Relaxed structures from a DFT study of Mg on Al's site next to interstitial H in Al2O3 (R-3c)

They can include metastable forms, forms that only their symmetry keeps from distorting, and reference structures, such as a clean host or a free molecule. Many lattices were held, and may come from another functional. Learned potentials proposed many of the starting structures, and made any amorphous part.

A supercell with the defect (75 Al, 1 H, 1 Mg and 114 O atoms, charge +2, net moment 2 μB), relaxed in HSE06:
191
Lattice="4.7596 10.9917 -4.3321 7.1393 -9.6178 -4.3321 -11.8989 -1.374 -4.3321" pbc="T T T"
Al 0.006 0.001 -11.076
Al 0.004 -2.742 -10.593
Al -2.367 1.379 -10.588
Al 2.364 1.384 -10.61
O -3.117 -5.368 -9.751
O 1.654 -2.852 -9.751
O -0.716 -1.261 -9.758
O -3.298 -0.011 -9.762
O 1.472 0.005 -9.751
O -0.72 1.26 -9.752
O 4.057 1.275 -9.788
O 1.656 2.86 -9.751
O -0.933 -4.103 -9.749
O -3.119 -2.837 -9.73
O 4.033 -1.284 -9.734
O 6.218 -0.017 -9.74
O -3.12 2.837 -9.726
O -0.929 4.103 -9.748
O -3.119 5.363 -9.742
Al -4.764 -5.498 -8.908
Al -0.009 -5.464 -8.903
Al -2.346 -1.367 -8.911
Al 2.375 -1.377 -8.902
Al 7.133 -1.394 -8.895
Al 0.007 2.742 -8.907
Al -4.777 2.769 -8.909
Al 4.755 2.77 -8.892
Al -2.399 6.839 -8.905
Al -4.756 0.001 -8.574
Al -4.756 -8.239 -8.427
Al -2.39 -4.117 -8.426
Al 2.384 -4.114 -8.424
Al 0.022 0.005 -8.434
Al 4.772 -0.013 -8.396
Al 9.525 0.023 -8.401
Al -2.376 4.105 -8.422
Al 2.377 4.124 -8.428
Al -4.773 8.233 -8.428
O -3.835 -9.616 -7.587
O -6.414 -8.353 -7.581
O -1.656 -8.348 -7.591
O -4.031 -6.758 -7.584
O 0.728 -6.75 -7.563
O -6.218 -5.503 -7.584
O -1.46 -5.487 -7.583
O 3.296 -5.49 -7.574
O -4.034 -4.236 -7.583
O 0.728 -4.229 -7.582
O 5.49 -4.242 -7.582
O -6.426 -2.643 -7.603
O -1.662 -2.627 -7.574
O 3.113 -2.634 -7.584
O 7.873 -2.629 -7.59
O 0.934 -1.371 -7.584
O 5.688 -1.38 -7.575
O 10.426 -1.368 -7.595
O -1.632 -0.124 -7.609
O 3.122 -0.101 -7.592
O 7.869 -0.11 -7.596
O 0.741 1.487 -7.586
O 5.49 1.487 -7.595
O 10.25 1.496 -7.579
O -1.45 2.742 -7.581
O 3.31 2.742 -7.588
O -6.212 2.757 -7.588
O 8.064 2.751 -7.587
O -4.034 3.994 -7.574
O 0.732 4.01 -7.584
O 5.488 4.01 -7.574
O -6.419 5.611 -7.582
O -1.657 5.593 -7.577
O 3.105 5.61 -7.586
O -3.841 6.861 -7.579
O 0.913 6.872 -7.594
O -6.416 8.131 -7.586
O -1.659 8.113 -7.573
O -4.042 9.715 -7.581
O -3.898 -1.322 -7.514
O -6.327 -0.083 -7.499
O -4.048 1.407 -7.511
Al 7.142 1.376 -6.798
Al -7.141 -6.869 -6.736
Al -2.383 -6.863 -6.741
Al 2.356 -6.78 -6.664
Al -4.796 -2.803 -6.747
Al 4.759 -2.759 -6.739
Al 0.02 -2.748 -6.742
Al 9.521 -2.743 -6.742
Al -7.17 1.423 -6.743
Al -2.312 1.362 -6.743
Al 2.385 1.372 -6.74
Al -4.77 5.509 -6.739
Al 0.001 5.492 -6.743
Al 4.755 5.503 -6.74
Al -2.449 9.507 -6.698
Al -4.762 -5.528 -6.259
Al -0.023 -5.483 -6.253
Al 4.768 -5.494 -6.258
Al 2.386 -1.38 -6.26
Al 7.14 -1.383 -6.254
Al -9.543 2.764 -6.26
Al 0.028 2.76 -6.258
Al 4.754 2.755 -6.253
Al -2.377 6.826 -6.251
Al 2.377 6.857 -6.28
Al 7.133 6.869 -6.256
Al 2.377 -9.612 -6.185
Al -7.193 -1.418 -6.234
Al -2.313 -1.401 -6.241
Al -4.758 2.817 -6.25
Mg -4.752 -0.027 -6.029
O 1.629 8.378 -5.458
O 4.04 -9.705 -5.422
O 1.647 -8.125 -5.407
O 6.416 -8.128 -5.415
O -0.924 -6.866 -5.414
O 3.827 -6.862 -5.413
O -3.109 -5.609 -5.42
O 1.634 -5.596 -5.395
O 6.413 -5.61 -5.419
O -5.501 -4.063 -5.419
O -0.736 -4.001 -5.418
O 4.031 -4.016 -5.414
O -8.087 -2.779 -5.411
O 1.467 -2.754 -5.419
O 6.216 -2.751 -5.419
O -3.315 -2.733 -5.401
O -5.575 -1.612 -5.396
O -10.235 -1.482 -5.418
O -0.687 -1.491 -5.415
O 4.029 -1.494 -5.423
O -7.844 0.121 -5.396
O -2.956 0.098 -5.414
O 1.679 0.113 -5.415
O 6.4 0.116 -5.429
O -10.439 1.377 -5.42
O -0.87 1.388 -5.417
O 3.868 1.375 -5.394
O -3.11 2.619 -5.404
O 1.675 2.639 -5.42
O 6.419 2.644 -5.427
O -7.89 2.665 -5.418
O -0.724 4.231 -5.415
O 4.031 4.238 -5.416
O -5.499 4.264 -5.413
O -3.305 5.478 -5.412
O 1.456 5.502 -5.421
O 6.207 5.502 -5.415
O -0.73 6.751 -5.414
O 4.018 6.765 -5.419
O 6.398 8.352 -5.417
O 3.85 9.632 -5.405
O -5.699 1.491 -5.349
Al 4.772 -8.222 -4.569
Al -2.387 -4.122 -4.578
Al 2.382 -4.114 -4.566
Al -9.521 0.004 -4.577
Al 0.035 0 -4.577
Al 4.751 -0.032 -4.577
Al -2.373 4.11 -4.566
Al 2.38 4.131 -4.577
Al 4.757 8.239 -4.571
Al 2.382 -6.858 -4.057
Al -4.806 -2.786 -4.145
Al 0.012 -2.753 -4.097
Al 4.754 -2.766 -4.099
Al -2.336 1.349 -4.134
Al -7.172 1.434 -4.127
Al 2.391 1.383 -4.093
Al -0.001 5.49 -4.095
Al 4.748 5.506 -4.096
H -4.653 1.288 -4.02
O -1.639 -2.856 -3.25
O -1.659 2.842 -3.251
O 0.923 4.122 -3.253
O 3.104 5.388 -3.251
O 3.108 -5.384 -3.24
O 0.923 -4.122 -3.249
O 3.107 -2.864 -3.249
O 0.733 -1.258 -3.249
O -1.45 0.003 -3.243
O 3.32 0.009 -3.238
O -4.06 1.301 -3.226
O 0.741 1.263 -3.249
O 3.111 2.865 -3.248
O -4.03 -1.378 -3.078
O -6.357 0.037 -3.065
Al -2.266 -1.375 -2.366
Al 2.371 -1.388 -2.41
Al -0.001 2.75 -2.412
Al 0.029 0.023 -1.922
